Relaxed point defects in CuAlSi2Zn2O8 (R3)

Each is one defect in a periodic cell, named by the atoms that it adds and removes. Nearby atoms may have rearranged, and its site needn't be the most stable one. Unless it was free, the lattice is the bulk crystal's, which may come from another functional.

Al in place of one O atom (Al7Cu6O47Si12Zn12, charge +3), relaxed in r2SCAN:
84
Lattice="6.911 3.9901 -6.1498 -6.911 3.9901 -6.1498 0 7.9801 6.1498" pbc="T T T"
O -2.052 6.676 -9.8
O 1.995 7.048 -9.778
O 0.021 10.412 -9.757
Al -1.259 10.514 -8.591
Al 2.925 7.818 -8.508
O 0.132 5.64 -8.417
Al -1.658 5.694 -8.401
Zn 1.536 10.011 -7.008
O -0.436 10.453 -6.984
O 2.456 7.102 -6.921
Zn 1.28 5.464 -6.752
O -2.027 6.335 -6.791
Zn -2.832 8.195 -6.822
Cu -4.391 3.659 -5.571
O -2.176 4 -5.499
Si 2.934 7.753 -5.456
O 4.511 8.095 -5.478
Si -1.289 10.505 -5.546
O -2.25 11.795 -5.505
Si -1.6 5.528 -5.369
Cu 6.012 6.38 -5.426
O 2.066 9.168 -5.37
O 0.037 5.43 -5.307
O -2.035 9.111 -5.278
Al 1.06 12.039 -5.306
O -4.877 5.557 -5.17
Cu -0.853 13.787 -5.226
O 4.611 4.885 -5.111
O 0.004 10.799 -4.557
O 2.467 6.851 -4.223
O -2.143 6.321 -4.101
O 1.972 12.443 -3.852
Si 4.115 4.169 -3.77
Si -5.267 6.328 -3.825
O -4.465 11.131 -3.84
O 2.504 3.963 -3.672
Zn 1.184 5.457 -3.706
O -4.665 7.83 -3.713
Zn -2.716 8.097 -3.706
Zn 1.253 9.524 -3.675
O 4.836 10.353 -3.686
Zn 3.968 12.152 -3.73
Si 0.996 13.781 -3.634
O -2.278 3.76 -2.491
O -4.687 5.454 -2.511
O -2.36 12.089 -2.5
O 4.636 5.054 -2.441
Cu 2.603 7.459 -2.388
O 4.807 8.045 -2.405
Si -3.981 11.833 -2.421
Si -1.311 2.463 -2.348
Si 5.343 9.573 -2.282
Cu -1.655 5.927 -2.21
O 0.33 5.558 -2.005
O -2.497 8.86 -1.959
O 1.967 9.479 -2
Cu -1.326 10.513 -1.954
O -4.355 10.864 -1.187
O -0.3 2.51 -1.125
O 5.027 10.31 -0.857
Zn 1.565 2.341 -0.717
Si 1.188 5.507 -0.654
Zn -6.12 10.344 -0.722
Si 1.586 10.286 -0.66
O 2.227 11.779 -0.703
O 2.168 4.205 -0.559
Si -2.963 8.181 -0.589
Zn 4.189 12.074 -0.635
O 2.193 6.807 -0.509
O -2.307 6.703 -0.395
O -4.636 7.907 -0.416
O -0.037 10.366 -0.437
O 2.181 9.441 0.637
O 0.154 5.564 0.664
Al 2.904 7.824 0.713
O -2.455 9.099 0.697
Al -1.624 5.656 0.832
Al -1.293 10.48 0.793
Zn 1.276 5.476 2.332
O -0.46 10.33 2.362
Zn 1.545 10.275 2.353
O 0.071 5.615 3.814
O -2.298 9.132 3.912
O 2.227 9.297 3.876

Al in place of one O atom (Al7Cu6O47Si12Zn12, charge -1), loosely relaxed in r2SCAN:
84
Lattice="6.911 3.9901 -6.1498 -6.911 3.9901 -6.1498 0 7.9801 6.1498" pbc="T T T"
O -2.227 6.878 -9.666
O -0.08 10.337 -9.69
O 2.289 6.681 -9.536
Al -1.56 5.764 -8.525
Al -1.318 10.426 -8.469
O 0.204 5.699 -8.423
Al 2.853 7.828 -8.384
Zn -2.961 8.054 -6.982
O -2.014 6.33 -6.869
O -0.737 9.705 -6.944
Zn 1.331 5.507 -6.818
O 2.442 7.178 -6.764
Zn 1.397 10.693 -6.72
O -2.04 4.016 -5.609
O -2.187 11.47 -5.628
Si -1.566 5.54 -5.451
Si -1.475 9.96 -5.519
Cu -5.345 3.579 -5.448
O 0.071 5.597 -5.37
Cu 5.975 6.393 -5.392
Si 2.868 7.94 -5.35
O 4.488 8.133 -5.352
O 2.187 9.432 -5.372
Cu -0.459 14.401 -5.395
O 4.472 4.989 -5.155
O -2.53 8.83 -5.22
Al -0.389 12.138 -5.204
O -4.941 5.459 -5.05
O -0.421 10.397 -4.348
O -2.151 6.212 -4.132
O 2.359 7.107 -4.082
O -4.404 11.153 -3.888
O 1.919 12.206 -3.878
O -0.431 2.482 -3.772
O 2.326 4.055 -3.837
Si 3.936 4.293 -3.819
Zn 1.503 10.247 -3.759
Si 1.033 13.665 -3.764
Zn 1.132 5.657 -3.74
Si -5.357 6.232 -3.692
O -4.734 7.734 -3.679
O 4.913 10.381 -3.65
Zn -2.792 7.905 -3.509
O -2.327 12.194 -2.631
O 4.291 5.237 -2.504
Si -1.321 2.516 -2.352
O -2.318 3.793 -2.375
O -4.835 5.427 -2.352
Si -3.921 11.829 -2.426
O 4.975 8.075 -2.283
Si 5.501 9.636 -2.254
Cu -1.719 5.87 -2.229
Cu 2.881 7.716 -2.195
Cu -1.146 10.63 -2.167
O 1.995 9.549 -2.073
O 0.326 5.594 -2.021
O -1.903 8.785 -2.036
O -4.145 10.847 -1.227
O -0.343 2.553 -1.097
O 5.071 10.356 -0.864
O -4.167 8.089 -0.822
O 2.052 4.043 -0.679
Si 1.173 5.412 -0.682
Si -2.579 8.196 -0.692
Zn -5.555 9.561 -0.707
Si 1.685 10.314 -0.695
O 2.312 11.811 -0.712
Zn 4.282 12.117 -0.698
Zn 1.477 2.12 -0.646
O 2.21 6.678 -0.482
O -1.994 6.699 -0.394
O 0.082 10.426 -0.435
Al 2.964 7.762 0.649
O 2.28 9.411 0.585
O 0.2 5.44 0.674
O -2.182 9.068 0.668
Al -1.192 10.533 0.756
Al -1.562 5.644 0.91
Zn 1.386 5.482 2.302
Zn -3.041 8.283 2.319
Zn 1.578 10.276 2.346
O 0.198 5.676 3.755
O -2.212 9.124 3.829
O 2.184 9.264 3.858

Al in place of one O atom (Al7Cu6O47Si12Zn12, charge -3), loosely relaxed in r2SCAN:
84
Lattice="6.911 3.9901 -6.1498 -6.911 3.9901 -6.1498 0 7.9801 6.1498" pbc="T T T"
O 0.157 10.313 -9.827
O 2.523 6.546 -9.397
O -2.597 6.975 -9.202
Al -1.453 5.738 -8.705
Al -1.178 10.461 -8.738
O 0.313 5.439 -8.363
Al 2.97 7.772 -8.316
Zn -2.858 7.921 -7.08
O -0.448 10.147 -7.113
O -1.861 6.233 -6.902
Zn 1.588 10.425 -6.897
Zn 1.45 5.386 -6.768
O 2.32 7.201 -6.753
O -2.351 11.527 -5.853
Cu -5.264 3.732 -5.661
Si -1.336 10.206 -5.729
Cu 6.43 4.976 -5.581
Si -1.494 5.521 -5.46
O 4.319 8.264 -5.512
O -2.067 4.018 -5.428
O 0.135 5.48 -5.363
O -2.149 8.876 -5.446
Si 2.757 7.953 -5.342
O 1.909 9.364 -5.316
Al -0.963 12.676 -5.261
O -4.542 5.59 -5.088
O 4.368 5.055 -5.041
Cu -0.288 14.709 -4.888
O -0.446 10.854 -4.546
O -1.97 6.363 -4.176
O 2.335 7.1 -4.061
O -4.39 11.057 -3.878
Si -5.13 6.265 -3.76
O 2.041 12.138 -3.793
O 2.227 4.163 -3.742
Si 3.839 4.397 -3.688
Zn 1.044 5.729 -3.702
Zn -2.636 8.093 -3.688
Zn 1.308 10.357 -3.729
Zn 3.955 12.255 -3.662
Si 1.23 13.618 -3.662
O -0.431 2.406 -3.645
O -4.592 7.81 -3.647
O 5.013 8.029 -2.726
O -2.379 12.163 -2.581
Si 5.364 9.612 -2.506
O -4.647 5.413 -2.402
O 4.362 5.373 -2.436
Si -3.975 11.78 -2.406
Cu -1.722 5.928 -2.294
Cu 2.927 7.959 -2.306
Si -1.258 2.444 -2.168
O -2.212 3.764 -2.242
O 1.646 9.478 -2.054
O 0.283 5.481 -1.99
O -2.151 8.947 -2.03
Cu -1.183 10.758 -1.888
O 4.444 10.095 -1.321
O -4.3 10.826 -1.185
O -0.299 2.547 -0.9
Si 1.178 5.344 -0.679
O -4.365 8.076 -0.705
Si -2.76 8.281 -0.682
Si 1.623 10.281 -0.652
Zn 1.544 2.086 -0.646
O 2.146 4.038 -0.641
O 2.379 11.697 -0.604
O 2.111 6.675 -0.516
O -2.068 6.795 -0.518
Zn -5.908 9.553 -0.536
Zn 4.595 11.767 -0.436
O 0.026 10.47 -0.297
Al 2.83 7.712 0.643
O 2.161 9.343 0.63
O 0.168 5.368 0.651
Al -1.595 5.66 0.713
O -2.282 9.102 0.688
Al -1.237 10.519 0.916
O -1.965 6.456 2.253
Zn 1.288 5.437 2.36
Zn 1.608 10.341 2.378
O 0.067 5.785 3.746
O 2.098 9.189 3.818
O -2.118 9.039 4.027

Al in place of one O atom (Al7Cu6O47Si12Zn12, charge +2, atomic moments summing to 0.7 μB), loosely relaxed in r2SCAN:
84
Lattice="6.911 3.9901 -6.1498 -6.911 3.9901 -6.1498 0 7.9801 6.1498" pbc="T T T"
O 0.034 10.404 -9.77
O -2.168 6.705 -9.714
O 1.995 7.01 -9.726
Al -1.275 10.51 -8.636
Al 2.92 7.804 -8.483
Al -1.67 5.709 -8.379
O 0.118 5.669 -8.306
Zn 1.492 9.992 -6.978
O -0.473 10.354 -7.046
O 2.469 7.094 -6.89
O -2.073 6.342 -6.769
Zn -2.822 8.215 -6.809
Zn 1.285 5.457 -6.713
Si -1.258 10.517 -5.589
O -2.245 11.786 -5.55
O -2.159 3.991 -5.501
O 4.519 8.094 -5.474
Si -1.624 5.526 -5.366
Cu 5.993 6.365 -5.427
Si 2.942 7.749 -5.428
O 2.084 9.16 -5.352
Al 1.089 12.175 -5.381
O 0.014 5.473 -5.286
O -2.019 9.134 -5.259
O -4.867 5.527 -5.156
Cu -0.83 13.781 -5.249
O 4.591 4.89 -5.106
O 0.06 10.849 -4.658
O 2.492 6.847 -4.192
O -2.191 6.309 -4.1
Si 4.055 4.191 -3.767
Si -5.25 6.308 -3.813
O -4.438 11.133 -3.842
O 1.927 12.45 -3.835
O 2.439 4.001 -3.709
Zn 1.152 5.505 -3.697
O -4.646 7.815 -3.696
Zn -2.69 8.108 -3.694
Zn 1.305 9.7 -3.689
O 4.746 10.365 -3.729
Zn 3.902 12.192 -3.727
Si 0.894 13.8 -3.595
O -2.28 3.755 -2.475
O -4.691 5.444 -2.486
O -2.36 12.097 -2.489
O 4.57 5.089 -2.449
O 4.829 8.06 -2.448
Si -3.982 11.841 -2.413
Si -1.301 2.467 -2.343
Cu -1.665 5.932 -2.253
Cu 2.64 7.46 -2.347
Si 5.312 9.609 -2.332
O 0.326 5.556 -1.99
O -2.46 8.872 -1.951
O 1.954 9.468 -2.007
Cu -1.319 10.535 -1.945
O -4.373 10.891 -1.183
O -0.288 2.523 -1.121
O 4.965 10.305 -0.908
Zn -6.059 10.078 -0.808
Zn 1.574 2.307 -0.695
Si 1.597 10.283 -0.662
O 2.234 11.776 -0.696
O 2.175 4.186 -0.566
Si 1.193 5.487 -0.65
Si -2.884 8.146 -0.588
Zn 4.213 12.074 -0.639
O 2.191 6.79 -0.485
O -2.152 6.705 -0.428
O -4.511 7.798 -0.371
O -0.025 10.365 -0.427
O 2.185 9.434 0.634
Cu -4.48 11.521 0.648
O 0.168 5.518 0.667
Al 2.919 7.824 0.713
O -2.413 9.081 0.701
Al -1.604 5.647 0.84
Al -1.283 10.477 0.802
Zn 1.323 5.471 2.298
O -0.449 10.344 2.369
Zn 1.551 10.283 2.353
O 0.023 5.725 3.656
O -2.276 9.131 3.909
O 2.22 9.304 3.87

Al in place of one O atom (Al7Cu6O47Si12Zn12, charge -2, atomic moments summing to 0.6 μB), loosely relaxed in r2SCAN:
84
Lattice="6.911 3.9901 -6.1498 -6.911 3.9901 -6.1498 0 7.9801 6.1498" pbc="T T T"
O 0.13 10.328 -9.821
O 2.4 6.625 -9.477
O -2.433 6.868 -9.441
Al -1.183 10.436 -8.709
Al -1.503 5.714 -8.547
Al 2.937 7.788 -8.356
O 0.262 5.503 -8.297
O -0.462 10.081 -7.089
Zn -2.897 8.006 -6.99
O -1.945 6.282 -6.859
Zn 1.587 10.425 -6.897
O 2.355 7.188 -6.773
Zn 1.421 5.423 -6.716
O -2.286 11.545 -5.799
Cu -5.259 3.781 -5.679
Si -1.326 10.183 -5.696
Cu 6.413 4.926 -5.636
O -2.087 4.026 -5.454
O 4.378 8.207 -5.492
Si -1.538 5.538 -5.421
Si 2.807 7.928 -5.356
O -2.175 8.889 -5.378
O 0.094 5.506 -5.335
O 1.985 9.356 -5.33
Al -0.752 12.577 -5.295
O 4.405 5.011 -5.086
O -4.567 5.62 -5.094
Cu -0.265 14.69 -4.931
O -0.372 10.815 -4.551
O -2.022 6.355 -4.137
O 2.369 7.067 -4.083
O 4.88 10.408 -3.858
O -4.379 11.084 -3.88
Si -5.159 6.286 -3.76
O -0.437 2.418 -3.66
O 2.284 4.113 -3.741
Si 3.899 4.318 -3.732
Zn 1.089 5.698 -3.698
Zn 1.386 10.316 -3.74
O 1.998 12.155 -3.734
Zn 3.926 12.236 -3.735
O -4.614 7.826 -3.638
Zn -2.665 8.082 -3.633
Si 1.148 13.598 -3.597
O 5.004 8.018 -2.624
O -2.364 12.147 -2.57
O 4.411 5.261 -2.455
Si 5.367 9.615 -2.462
O -4.67 5.43 -2.407
Cu 2.966 8.018 -2.365
Si -3.973 11.787 -2.408
O -2.244 3.774 -2.289
Cu -1.725 5.923 -2.26
Si -1.29 2.46 -2.202
O 0.293 5.518 -1.999
O -2.134 8.938 -2.004
O 1.67 9.47 -2.044
Cu -1.195 10.737 -1.871
O 4.545 10.136 -1.216
O -4.304 10.832 -1.189
O -0.343 2.505 -0.925
Zn 1.516 2.115 -0.651
O 2.115 4.048 -0.653
Si 1.179 5.382 -0.681
O -4.356 8.076 -0.689
Si -2.753 8.267 -0.667
Zn -5.88 9.57 -0.638
Si 1.612 10.275 -0.648
O 2.331 11.719 -0.633
Zn 4.411 11.901 -0.569
O 2.162 6.671 -0.503
O -2.075 6.781 -0.483
O 0.022 10.457 -0.294
O 0.17 5.405 0.647
Al 2.88 7.73 0.64
O 2.185 9.358 0.625
Al -1.597 5.645 0.743
O -2.288 9.103 0.697
Al -1.251 10.529 0.906
Zn 1.3 5.462 2.327
Zn 1.586 10.313 2.369
O 0.067 5.81 3.701
O 2.146 9.222 3.832
O -2.199 9.081 3.957

Al in place of one Cu atom (Al7Cu5O48Si12Zn12, charge +2), loosely relaxed in r2SCAN:
84
Lattice="6.911 3.9901 -6.1498 -6.911 3.9901 -6.1498 0 7.9801 6.1498" pbc="T T T"
O -0.183 10.525 -9.941
O -2.077 6.81 -9.748
O 2.157 6.76 -9.716
Al -1.589 5.654 -8.509
Al 2.783 7.805 -8.482
Al -1.242 10.573 -8.441
Zn 1.2 5.441 -6.862
O -1.969 6.339 -6.888
Zn -2.816 8.167 -6.856
O -0.406 10.457 -6.882
O 2.387 7.144 -6.846
Zn 1.617 10.354 -6.849
O -2.341 11.758 -5.575
O -2.115 4.034 -5.502
Cu -4.276 3.52 -5.393
Si -1.593 5.574 -5.437
Si 2.866 7.821 -5.409
O 4.574 7.948 -5.444
Si -1.294 10.521 -5.433
Cu -1.675 13.939 -5.402
O 0.042 5.556 -5.333
Al 5.724 6.531 -5.344
O -2.187 9.15 -5.348
O 2.325 9.345 -5.342
O -5.157 5.46 -5.166
O 4.725 5.082 -5.116
O 0.327 13.492 -5.104
O -2.252 6.355 -4.208
O 2.475 6.925 -4.166
O -0.296 10.603 -4.195
O 2.537 4.098 -3.794
Si 4.14 4.284 -3.766
Si -5.377 6.3 -3.828
O 4.981 10.329 -3.793
O -4.533 11.097 -3.816
Si 1.2 13.414 -3.762
O -0.436 2.543 -3.673
Zn 1.151 5.57 -3.723
O -4.716 7.768 -3.727
Zn -2.72 8.176 -3.72
Zn 1.538 10.248 -3.732
O 2.185 12.118 -3.675
O -4.974 5.404 -2.484
O 4.765 8.036 -2.479
O -2.457 12.141 -2.514
O 4.641 5.144 -2.443
Cu -1.703 5.991 -2.37
Si 5.36 9.545 -2.357
Si -4.047 11.837 -2.391
O 0.18 13.446 -2.434
Si -1.342 2.556 -2.273
O -2.377 3.802 -2.327
Cu 2.534 7.538 -2.283
Cu -0.915 10.467 -2.309
O 0.275 5.408 -2.029
O -2.277 8.929 -2.019
O 1.972 9.502 -2.026
O 4.784 10.34 -1.105
O -4.461 10.965 -1.127
O -0.489 2.546 -0.831
Zn 1.584 2.23 -0.744
O 2.165 4.09 -0.674
Si 1.163 5.379 -0.692
Si -2.777 8.224 -0.669
Zn -5.702 9.558 -0.655
Si 1.606 10.285 -0.678
Zn 4.148 12.081 -0.689
O -4.396 8.045 -0.607
O 2.237 11.797 -0.589
O -2.133 6.706 -0.488
O 2.072 6.722 -0.466
O -0.005 10.463 -0.437
O 0.144 5.3 0.641
O 2.129 9.396 0.637
Al 2.836 7.756 0.722
O -2.234 9.073 0.672
Al -1.602 5.631 0.76
Al -1.218 10.537 0.812
Zn 1.615 10.377 2.302
Zn 1.257 5.464 2.367
Zn -2.816 8.179 2.371
O 2.083 9.298 3.813
O 0.077 5.438 3.88
O -2.176 9.14 3.927

Al in place of one Zn atom (Al7Cu6O48Si12Zn11, charge +1), loosely relaxed in r2SCAN:
84
Lattice="6.911 3.9901 -6.1498 -6.911 3.9901 -6.1498 0 7.9801 6.1498" pbc="T T T"
O -2.247 6.738 -9.666
O 2.138 6.759 -9.699
O -0.004 10.413 -9.71
Al -1.605 5.631 -8.465
Al 2.821 7.775 -8.462
Al -1.226 10.523 -8.472
Zn 1.234 5.417 -6.897
O 2.343 7.105 -6.854
O -0.452 10.461 -6.86
O -1.811 6.354 -6.822
Zn -2.794 8.141 -6.835
Zn 1.569 10.326 -6.841
O -2.059 4.062 -5.51
O 4.403 8.08 -5.461
O -2.364 11.784 -5.545
Cu -4.33 3.531 -5.396
Si -1.493 5.567 -5.377
Cu 6.024 6.43 -5.404
Si 2.806 7.817 -5.41
Si -1.325 10.539 -5.426
Cu -1.693 13.903 -5.367
O -2.206 9.163 -5.332
O 2.053 9.255 -5.313
O 0.175 5.447 -5.197
O 4.586 4.949 -5.095
O -4.892 5.502 -5.083
O 0.313 13.511 -5.101
O 2.321 6.883 -4.174
O -0.35 10.659 -4.174
O -2.033 6.405 -4.142
O -0.44 2.507 -3.779
Al 1.278 5.537 -3.786
O 4.999 10.331 -3.804
O -4.552 11.118 -3.794
Si 1.189 13.415 -3.763
O 2.414 4.146 -3.739
Si 4.08 4.256 -3.749
Si -5.285 6.296 -3.746
O -4.658 7.801 -3.709
Zn -2.702 8.174 -3.713
Zn 1.472 10.25 -3.72
O 2.165 12.113 -3.682
O 4.807 8.027 -2.477
O -2.354 3.809 -2.433
O 4.589 5.12 -2.421
O -4.79 5.42 -2.409
Si 5.377 9.555 -2.366
Si -4.059 11.832 -2.354
O -2.459 12.11 -2.443
O 0.166 13.432 -2.432
Si -1.311 2.56 -2.344
Cu -1.73 5.911 -2.261
Cu 2.76 7.671 -2.259
Cu -0.932 10.455 -2.303
O 0.504 5.552 -2.213
O -2.289 8.917 -2.004
O 1.967 9.511 -2.024
O -0.316 2.714 -1.106
O 4.798 10.352 -1.115
O -4.467 10.932 -1.106
Si 1.225 5.413 -0.751
O 2.192 4.106 -0.683
Si -2.81 8.21 -0.666
Zn -5.726 9.531 -0.663
Si 1.615 10.292 -0.672
Zn 4.228 12.135 -0.658
Zn 1.501 2.227 -0.626
O -4.426 8.02 -0.596
O 2.257 11.789 -0.595
O -2.147 6.711 -0.477
O 2.129 6.747 -0.486
O -0.005 10.45 -0.471
O 0.155 5.387 0.53
Al -1.613 5.586 0.743
Al 2.819 7.773 0.743
O -2.28 9.079 0.661
O 2.115 9.414 0.66
Al -1.238 10.518 0.757
Zn 1.238 5.442 2.303
Zn -2.823 8.155 2.376
Zn 1.572 10.319 2.37
O 0.094 5.462 3.851
O -2.177 9.158 3.891
O 2.112 9.304 3.889

Al in place of one Si atom (Al7Cu6O48Si11Zn12, charge -1), relaxed in r2SCAN:
84
Lattice="6.911 3.9901 -6.1498 -6.911 3.9901 -6.1498 0 7.9801 6.1498" pbc="T T T"
O -2.182 6.755 -9.683
O 2.181 6.795 -9.725
O 0.015 10.439 -9.69
Al -1.614 5.643 -8.459
Al 2.84 7.771 -8.488
Al -1.22 10.538 -8.466
Zn 1.215 5.432 -6.897
O 2.401 7.097 -6.872
Zn -2.823 8.185 -6.857
O -0.436 10.458 -6.857
O -2.001 6.358 -6.848
Zn 1.591 10.349 -6.835
O -2.11 4.059 -5.529
O 4.469 8.119 -5.534
O -2.358 11.757 -5.536
Si -1.575 5.585 -5.423
Cu 5.994 6.462 -5.379
Si 2.873 7.819 -5.442
O 2.094 9.249 -5.352
Si -1.302 10.532 -5.418
Cu -1.665 13.981 -5.397
O 0.06 5.546 -5.343
O -2.188 9.151 -5.337
O 0.201 13.374 -5.199
O 4.612 4.955 -5.09
O -4.92 5.5 -5.093
O -2.152 6.377 -4.166
O 2.491 6.918 -4.183
O -0.329 10.579 -4.162
O -0.438 2.521 -3.779
O -4.552 11.115 -3.796
Al 1.165 13.351 -3.776
O 2.469 4.069 -3.687
Si 4.087 4.254 -3.748
Zn 1.17 5.579 -3.742
Si -5.27 6.295 -3.747
O -4.647 7.803 -3.703
Zn -2.685 8.177 -3.713
Zn 1.534 10.205 -3.718
O 2.243 11.982 -3.702
O 4.814 8.034 -2.464
O -2.477 12.123 -2.475
O -2.331 3.812 -2.419
O 4.617 5.129 -2.423
O -4.766 5.433 -2.409
Si 5.365 9.562 -2.362
Si -4.066 11.839 -2.362
Si -1.291 2.57 -2.332
Cu -1.692 5.946 -2.307
Cu 2.612 7.545 -2.322
Cu -0.9 10.509 -2.285
O 0.108 13.412 -2.339
O 0.324 5.531 -2.028
O -2.259 8.943 -2.018
O 1.937 9.453 -1.988
O -0.299 2.69 -1.09
O 4.738 10.358 -1.134
O -4.456 10.934 -1.116
Si 1.191 5.426 -0.686
O -4.397 8.037 -0.658
Si -2.786 8.236 -0.678
Si 1.618 10.29 -0.664
Zn 1.521 2.239 -0.634
O 2.17 4.128 -0.631
Zn -5.73 9.545 -0.622
O 2.259 11.785 -0.587
Zn 4.215 12.154 -0.649
O -2.115 6.749 -0.473
O 2.132 6.753 -0.475
O 0 10.465 -0.449
O 0.18 5.426 0.643
O -2.261 9.103 0.649
Al -1.587 5.63 0.748
Al 2.832 7.775 0.749
O 2.115 9.404 0.668
Al -1.241 10.552 0.765
Cu -4.394 11.406 0.762
O -1.899 6.347 2.349
Zn 1.247 5.437 2.368
Zn -2.817 8.18 2.383
Zn 1.578 10.351 2.365
O 0.083 5.507 3.879
O -2.128 9.152 3.901
O 2.078 9.29 3.88

Si in place of one O atom (Al6Cu6O47Si13Zn12, charge +2), loosely relaxed in r2SCAN:
84
Lattice="6.911 3.9901 -6.1498 -6.911 3.9901 -6.1498 0 7.9801 6.1498" pbc="T T T"
O 0.047 10.443 -9.826
O -2.141 6.652 -9.713
O 2.171 6.793 -9.644
Al -1.221 10.493 -8.652
Al -1.57 5.637 -8.385
Al 2.894 7.811 -8.415
O 0.218 5.528 -8.281
O -0.433 10.38 -7.058
Zn 1.6 10.311 -6.937
O -2.009 6.306 -6.799
O 2.363 7.154 -6.829
Zn -2.76 8.174 -6.802
Zn 1.298 5.459 -6.611
Si -1.283 10.524 -5.657
O -2.448 11.642 -5.713
O -2.183 3.993 -5.484
O 4.417 8.136 -5.505
Si -1.629 5.517 -5.359
Cu 5.698 6.465 -5.431
Si 2.815 7.875 -5.391
O -1.899 9.088 -5.274
O 2.036 9.321 -5.321
O -0.001 5.445 -5.231
Si 0.024 12.9 -5.172
O 4.675 4.797 -5.113
O -4.898 5.402 -5.143
O -0.131 11.205 -4.667
O 2.428 6.943 -4.159
O -2.227 6.315 -4.118
Si -5.241 6.259 -3.826
O -4.595 7.763 -3.763
O 4.918 10.334 -3.814
O -4.513 11.064 -3.818
O -0.406 2.493 -3.737
O 2.495 4.02 -3.706
Si 4.104 4.178 -3.75
Zn 1.195 5.539 -3.693
Zn -2.645 8.139 -3.694
Zn 1.539 10.297 -3.726
O 2.263 12.113 -3.395
Si 1.278 13.415 -3.404
O -4.75 5.42 -2.464
O 4.806 8.008 -2.516
O -2.393 12.087 -2.544
O -2.294 3.795 -2.369
O 4.64 5.052 -2.448
Si 5.343 9.543 -2.404
Si -4.019 11.809 -2.409
Si -1.242 2.559 -2.285
Cu -1.626 5.919 -2.299
Cu 2.66 7.621 -2.286
O 0.306 5.391 -2.035
O -2.198 8.93 -2.015
O 1.846 9.502 -2.036
Cu -1.201 10.678 -1.921
O 4.729 10.304 -1.124
O -4.392 10.907 -1.141
O -0.251 2.639 -1.04
Zn -5.667 9.48 -0.879
Zn 1.59 2.219 -0.67
Si 1.173 5.349 -0.696
O -4.354 7.991 -0.684
Si -2.739 8.214 -0.678
Si 1.617 10.292 -0.655
Zn 4.199 12.155 -0.719
O 2.236 4.116 -0.602
O 2.266 11.778 -0.551
O -2.062 6.74 -0.485
O 2.037 6.734 -0.527
O 0.011 10.429 -0.374
O 0.159 5.337 0.625
O 2.205 9.4 0.639
Al -1.587 5.622 0.75
Al 2.748 7.708 0.703
O -2.285 9.089 0.67
Cu -4.516 11.347 0.74
Cu 4.905 9.849 0.766
Al -1.241 10.531 0.84
Zn 1.268 5.359 2.273
Zn -2.744 8.181 2.381
Zn 1.575 10.322 2.366
O 0.059 5.55 3.73
O -2.117 9.157 3.905
O 2.185 9.274 3.852

Si in place of one O atom (Al6Cu6O47Si13Zn12, charge -2), loosely relaxed in r2SCAN:
84
Lattice="6.911 3.9901 -6.1498 -6.911 3.9901 -6.1498 0 7.9801 6.1498" pbc="T T T"
O 0.154 10.327 -9.731
O 2.46 6.581 -9.352
O -2.417 6.868 -9.396
Al -1.144 10.506 -8.595
Al -1.557 5.7 -8.479
O 0.209 5.471 -8.405
Al 2.987 7.792 -8.293
Zn -2.844 8.092 -6.97
O -0.416 10.348 -6.942
Zn 1.617 10.368 -6.853
Zn 1.332 5.473 -6.781
O -1.958 6.305 -6.815
O 2.344 7.196 -6.732
Cu -1.38 13.223 -5.821
O -2.404 11.597 -5.747
Cu -5.049 3.808 -5.65
Cu 6.475 4.92 -5.591
O 4.405 8.177 -5.481
Si -1.316 10.394 -5.529
O -2.132 4.058 -5.388
Si -1.561 5.564 -5.375
O -2.187 9.03 -5.43
O 0.075 5.497 -5.338
Si 2.832 7.914 -5.312
O 2.053 9.36 -5.28
O 4.438 4.977 -5.081
O -4.566 5.666 -5.069
Si -0.036 14.722 -5.117
O -0.455 10.552 -4.208
O -2.007 6.418 -4.102
O 2.392 7.039 -4.054
O -4.458 11.109 -3.884
O 2.002 12.167 -3.807
Zn 3.933 12.24 -3.753
O -0.445 2.421 -3.685
O 2.331 4.125 -3.697
Si 3.951 4.321 -3.701
Zn 1.1 5.668 -3.72
Si -5.135 6.314 -3.713
Zn -2.638 8.189 -3.726
Zn 1.386 10.323 -3.713
O -4.599 7.852 -3.62
Si 1.209 13.622 -3.63
O 4.955 8.039 -2.611
O -2.371 12.162 -2.587
Si 5.358 9.622 -2.496
O 4.503 5.274 -2.441
O -4.624 5.431 -2.382
Si -3.953 11.802 -2.435
Cu 2.898 7.915 -2.282
Si -1.256 2.429 -2.204
O -2.194 3.757 -2.222
Cu -1.707 5.893 -2.226
Cu -1.003 10.583 -2.22
O 0.291 5.461 -2.023
O -2.2 8.917 -2.019
O 1.728 9.49 -2.016
O 4.507 10.227 -1.299
O -4.222 10.818 -1.234
O -0.296 2.394 -0.926
Zn 1.598 2.179 -0.655
Si 1.168 5.393 -0.695
O -4.433 8.082 -0.677
Si -2.817 8.282 -0.682
O 2.147 4.093 -0.641
Zn -5.753 9.622 -0.644
Si 1.547 10.31 -0.65
O 2.254 11.766 -0.623
Zn 4.276 11.972 -0.581
O 2.08 6.732 -0.535
O -2.164 6.784 -0.479
O -0.052 10.493 -0.361
O 0.156 5.405 0.629
Al 2.791 7.763 0.648
O 2.112 9.405 0.64
Al -1.612 5.646 0.709
O -2.332 9.126 0.675
Al -1.286 10.55 0.87
Zn 1.283 5.466 2.322
O -1.98 6.435 2.261
Zn 1.588 10.339 2.389
O 0.067 5.708 3.745
O 2.135 9.224 3.846
O -2.174 9.058 3.947
